Relaxed surfaces of RbTlTi2O5 (Cm)

Miller indices refer to the conventional cell with roughly a = 11.3 Å, b = 3.8 Å, c = 6.9 Å, beta = 100.4°. A slab's termination, or an adsorbate's site, needn't be the most stable one. Unless it was free, the lattice is the bulk crystal's, which may come from another functional.

A (001) slab (10 O, 2 Rb, 4 Ti and 2 Tl atoms), relaxed in r2SCAN with the first 5 atoms held:
18
Lattice="3.7467 0 0 -1.8733 5.6951 0 0 0 27.9182" pbc="T T F"
Ti 1.873 4.681 11.113
O 1.873 4.493 12.823
Rb 1.873 1.501 13.001
Tl 0 4.426 14.917
O 0 0.774 15.172
Tl 1.873 0.417 7.893
O 0 2.033 8.27
Ti 0 2.471 9.959
O 1.873 2.812 10.364
O 0 4.448 10.497
O 0 0.862 10.868
Ti 0 0.986 16.899
O 1.873 1.261 17.387
O 0 2.905 17.488
O 1.873 5.005 17.701
Ti 1.873 3.15 18.074
O 1.873 3.118 19.77
Rb 0 5.412 19.863

A (010) slab (30 O, 6 Rb, 12 Ti and 6 Tl atoms), relaxed in r2SCAN:
54
Lattice="7.1231 0 0 2.3716 11.1406 0 0 0 25.2667" pbc="T T F"
Tl 3.201 7.008 7.399
O 5.932 11.132 7.636
O 4.132 3.383 7.895
Rb 6.89 4.554 7.866
O 5.493 7.793 7.88
O 3.29 9.496 7.899
Ti 5.004 9.58 8.126
Ti 4.454 1.574 8.183
O 6.156 1.371 8.281
O 4.529 5.696 9.59
Rb 8.286 9.797 9.633
Ti 3.649 3.955 9.674
O 1.957 4.189 9.697
Tl 0.993 1.286 9.829
Ti 5.584 7.248 9.826
O 3.876 1.883 9.913
O 5.35 9.299 9.919
O 7.218 6.796 9.958
O 4.185 3.659 11.573
Tl 2.279 6.7 11.627
Ti 4.514 1.654 11.748
Rb 7.01 4.37 11.677
O 5.107 7.655 11.72
O 6.237 1.565 11.761
Ti 4.994 9.667 11.845
O 6.262 11.028 11.807
O 3.376 10.276 11.868
Ti 3.808 4.097 13.421
O 2.191 4.706 13.399
O 3.921 2.085 13.547
O 5.077 5.458 13.459
O 7.423 7.135 13.505
Ti 5.7 7.224 13.519
Tl 1.093 1.129 13.64
Rb 8.196 9.941 13.59
O 5.371 9.229 13.694
O 6.033 1.226 15.309
O 4.165 3.729 15.348
Ti 4.399 1.678 15.44
Tl 2.179 6.856 15.438
O 5.062 7.454 15.354
Rb 7.1 4.227 15.633
Ti 4.835 9.525 15.593
O 3.143 9.759 15.57
O 3.343 0.126 15.676
O 7.342 6.941 16.985
Ti 3.818 4.01 17.14
Ti 5.64 7.144 17.084
O 4.307 2.222 17.386
O 2.104 3.925 17.368
O 5.317 8.953 17.371
Rb 8.075 10.124 17.401
O 4.746 5.562 17.631
Tl 2.015 1.438 17.868

A (110) slab (15 O, 3 Rb, 6 Ti and 3 Tl atoms), relaxed in r2SCAN with the first 9 atoms held:
27
Lattice="5.9953 0 0 -1.4089 6.9823 0 0 0 25.8169" pbc="T T F"
Rb -0.568 5.818 11.501
O 0.683 3.157 11.737
Ti 2.452 3.868 12.367
O 2.274 5.578 12.422
O 4.213 3.503 12.924
O 5.559 0.898 13.194
Ti -0.208 2.61 13.383
O 1.624 3.19 14.025
Tl 3.033 0.568 14.316
Rb 0.558 6.044 7.966
O 2.14 3.203 8.174
O 3.504 5.686 8.876
Ti 3.612 3.964 8.972
O -0.56 3.476 9.084
Ti 1.065 2.737 9.742
O 0.993 1.028 9.759
Tl 4.305 0.731 10.563
O 2.855 3.381 10.551
Rb 4.244 5.641 15.195
O -0.522 2.918 15.255
O 1.147 5.363 15.943
Ti 1.265 3.628 16.015
O 3.001 3.293 16.692
Ti 4.675 2.477 16.841
O 4.492 0.731 16.912
O 0.214 3.193 17.574
Tl 1.422 6.445 18.118
